Relaxed crystal structures

SnSe2 (R-3m), relaxed in r2SCAN+rVV10:
{"group": "R-3m", "cell": {"a": 3.827, "c": 56.01}, "sites": [["Sn", "3a", 0, 0, 0], ["Sn", "6c", 0, 0, 0.4445], ["Se", "6c", 0, 0, 0.1393], ["Se", "6c", 0, 0, 0.2503], ["Se", "6c", 0, 0, 0.3615]]}

PbSe2 (R-3m), relaxed in r2SCAN+rVV10:
{"group": "R-3m", "cell": {"a": 4.1, "c": 48.883}, "sites": [["Pb", "3a", 0, 0, 0], ["Pb", "6c", 0, 0, 0.4464], ["Se", "6c", 0, 0, 0.1477], ["Se", "6c", 0, 0, 0.2538], ["Se", "6c", 0, 0, 0.3665]]}

GeS2 (R-3m), relaxed in r2SCAN+rVV10:
{"group": "R-3m", "cell": {"a": 3.411, "c": 53.136}, "sites": [["Ge", "3a", 0, 0, 0], ["Ge", "6c", 0, 0, 0.4445], ["S", "6c", 0, 0, 0.1372], ["S", "6c", 0, 0, 0.2481], ["S", "6c", 0, 0, 0.3593]]}

PbS2 (R-3m), relaxed in r2SCAN+rVV10:
{"group": "R-3m", "cell": {"a": 3.824, "c": 51.565}, "sites": [["Pb", "3a", 0, 0, 0], ["Pb", "6c", 0, 0, 0.445], ["S", "6c", 0, 0, 0.1413], ["S", "6c", 0, 0, 0.2514], ["S", "6c", 0, 0, 0.363]]}

GeSe2 (R-3m), relaxed in r2SCAN+rVV10:
{"group": "R-3m", "cell": {"a": 3.598, "c": 55.199}, "sites": [["Ge", "3a", 0, 0, 0], ["Ge", "6c", 0, 0, 0.4445], ["Se", "6c", 0, 0, 0.1381], ["Se", "6c", 0, 0, 0.2492], ["Se", "6c", 0, 0, 0.3604]]}
